Relaxed structures from a DFT study of the 180° domain wall on (21-30) in wurtzite Zn0.833Mg0.167O

They can include metastable forms and reference structures, such as a clean host or a free molecule. Learned potentials proposed many of the starting structures, and made any amorphous part.

The alloy with the wall at one place (Mg18O108Zn90), relaxed in r2SCAN+rVV10:
216
Lattice="10.3581 0 0 0 8.5501 0 -0.0061 3.0557 28.7098" pbc="T T T"
O 2.853 0.249 0.384
O 8.018 0.245 0.391
Zn 4.883 0.263 0.401
Zn 10.057 0.264 0.405
O 0.247 2.08 0.751
Zn 2.282 2.059 0.754
O 5.444 2.079 0.757
Zn 7.473 2.053 0.774
O 2.82 5.749 1.452
Zn 4.856 5.756 1.47
O 8.055 5.755 1.474
Mg 10.052 5.759 1.466
O 0.274 7.585 1.8
Zn 2.246 7.588 1.793
O 5.448 7.578 1.799
Zn 7.426 7.575 1.784
O 2.864 2.692 2.503
Zn 4.839 2.704 2.506
O 8.05 2.7 2.514
Zn 10.028 2.694 2.509
O 0.276 4.527 2.859
Zn 2.248 4.522 2.864
O 5.451 4.533 2.863
Zn 7.428 4.528 2.854
O 2.877 8.188 3.562
Mg 4.841 8.188 3.558
O 8.022 8.19 3.566
Zn 9.997 8.207 3.553
O 0.275 1.474 3.926
Zn 2.246 1.463 3.916
O 5.446 1.468 3.909
Zn 7.421 1.478 3.915
O 2.862 5.146 4.625
O 8.04 5.133 4.625
Zn 10.014 5.117 4.624
Zn 4.838 5.158 4.632
O 0.245 6.971 4.969
Zn 2.22 6.979 4.97
O 5.472 6.985 4.967
Mg 7.437 6.958 4.968
O 2.863 2.083 5.677
Zn 4.844 2.09 5.672
O 8.042 2.081 5.681
Zn 10.016 2.082 5.687
O 0.278 3.913 6.041
Zn 2.253 3.916 6.032
O 5.449 3.923 6.037
Zn 7.426 3.911 6.029
O 2.872 7.58 6.729
Mg 4.839 7.573 6.721
O 8.023 7.575 6.731
Zn 9.999 7.582 6.743
O 0.268 0.86 7.099
Zn 2.243 0.864 7.093
O 5.438 0.854 7.082
Zn 7.413 0.861 7.085
O 2.863 4.527 7.797
Zn 4.841 4.535 7.811
O 8.041 4.528 7.795
Zn 10.016 4.526 7.801
O 0.268 6.361 8.147
Zn 2.243 6.361 8.142
O 5.446 6.37 8.142
Zn 7.421 6.359 8.154
Mg 4.846 1.486 8.83
O 2.88 1.467 8.853
O 8.017 1.474 8.855
Zn 9.992 1.469 8.86
O 0.268 3.299 9.209
Zn 2.244 3.294 9.197
O 5.449 3.306 9.213
Zn 7.421 3.318 9.209
O 2.849 6.978 9.909
Zn 4.828 6.965 9.909
O 8.037 6.971 9.913
Zn 10.011 6.976 9.911
O 0.277 8.805 10.264
Mg 2.243 8.812 10.258
O 5.42 8.814 10.253
Zn 7.394 8.792 10.26
O 2.857 3.903 10.971
Zn 4.838 3.917 10.979
O 8.043 3.918 10.973
Zn 10.02 3.915 10.975
O 0.273 5.749 11.316
Zn 2.252 5.737 11.31
Zn 7.417 5.748 11.317
O 5.445 5.755 11.327
O 2.877 9.392 12.018
Mg 4.844 9.415 12.021
O 8.006 9.406 12.029
Zn 9.98 9.407 12.018
O 0.267 2.682 12.382
Zn 2.244 2.665 12.377
O 5.432 2.692 12.396
Zn 7.406 2.702 12.374
O 2.853 6.364 13.08
Zn 4.831 6.355 13.105
O 8.042 6.364 13.076
Zn 10.016 6.367 13.08
O 0.291 8.194 13.421
Mg 2.255 8.197 13.439
O 5.427 8.197 13.443
Zn 7.404 8.177 13.458
O 2.876 3.288 14.144
O 8.025 3.295 14.147
Zn 10.002 3.311 14.142
Mg 4.838 3.313 14.162
O 0.243 5.132 14.47
Zn 2.272 5.112 14.456
O 5.434 5.129 14.487
Zn 7.464 5.131 14.462
O 2.826 8.806 15.193
Zn 4.863 8.838 15.203
O 8.025 8.804 15.19
Zn 10.05 8.813 15.163
Zn 2.255 2.068 15.538
O 5.472 2.09 15.539
O 0.216 2.092 15.562
Mg 7.467 2.067 15.556
Zn 0.297 5.745 16.333
O 2.329 5.743 16.319
O 7.513 5.737 16.335
Zn 5.485 5.766 16.342
Zn 8.09 7.546 16.688
Mg 2.896 7.557 16.698
O 4.889 7.567 16.706
O 10.131 7.575 16.69
Zn 0.297 2.706 17.438
O 2.323 2.686 17.404
Zn 5.486 2.695 17.415
O 7.519 2.689 17.405
Zn 2.911 4.516 17.716
O 4.893 4.522 17.732
Zn 8.097 4.511 17.743
O 10.075 4.535 17.748
O 2.293 8.182 18.444
Zn 5.539 8.194 18.434
O 7.513 8.181 18.444
Mg 0.332 8.187 18.45
Zn 2.92 10.006 18.801
O 4.899 10.015 18.802
Zn 8.106 10.028 18.802
O 10.082 10.011 18.815
O 2.318 5.147 19.494
Zn 5.513 5.127 19.5
O 7.485 5.137 19.505
Zn 0.342 5.162 19.513
Zn 2.948 6.982 19.86
O 4.925 6.973 19.859
Mg 8.097 6.956 19.858
O 10.059 6.984 19.859
Zn 0.332 10.636 20.58
O 2.312 10.627 20.568
Zn 5.515 10.628 20.568
O 7.488 10.623 20.571
Zn 2.917 3.915 20.902
O 4.893 3.909 20.907
Zn 8.105 3.908 20.902
O 10.081 3.923 20.914
Mg 0.328 7.573 21.614
O 2.296 7.578 21.616
Zn 5.535 7.582 21.631
O 7.51 7.576 21.618
Zn 2.932 9.405 21.982
O 4.904 9.408 21.98
Zn 8.118 9.415 21.984
O 10.095 9.403 21.988
Zn 0.33 4.531 22.692
O 2.308 4.525 22.672
Zn 5.513 4.524 22.667
O 7.486 4.522 22.667
Zn 8.106 6.349 23.042
Zn 2.926 6.359 23.022
O 4.899 6.355 23.027
O 10.082 6.365 23.029
Mg 0.332 10.023 23.748
O 2.297 10.019 23.74
Zn 5.534 10.028 23.737
O 7.51 10.013 23.756
Zn 2.93 3.298 24.075
O 4.901 3.305 24.081
Zn 8.105 3.314 24.08
O 10.08 3.298 24.087
Zn 0.334 6.971 24.8
O 2.314 6.968 24.79
Zn 5.513 6.958 24.79
O 7.484 6.962 24.795
Zn 2.944 8.799 25.137
O 4.918 8.799 25.149
O 10.06 8.802 25.144
Mg 8.095 8.778 25.162
O 2.31 3.914 25.842
Zn 5.515 3.92 25.844
O 7.486 3.906 25.85
Zn 0.331 3.917 25.853
Zn 2.925 5.745 26.209
O 4.897 5.746 26.21
Zn 8.102 5.73 26.192
O 10.077 5.745 26.206
Zn 0.326 9.412 26.919
O 2.308 9.412 26.901
Zn 5.519 9.408 26.93
O 7.493 9.411 26.913
Zn 2.901 11.235 27.229
O 4.938 11.243 27.25
O 10.067 11.241 27.242
Mg 8.069 11.238 27.252
O 2.29 6.368 27.945
Mg 0.296 6.381 27.953
Zn 5.496 6.383 27.952
O 7.533 6.363 27.962
Zn 2.88 8.174 28.297
O 4.906 8.187 28.319
Zn 8.073 8.192 28.314
O 10.109 8.195 28.328
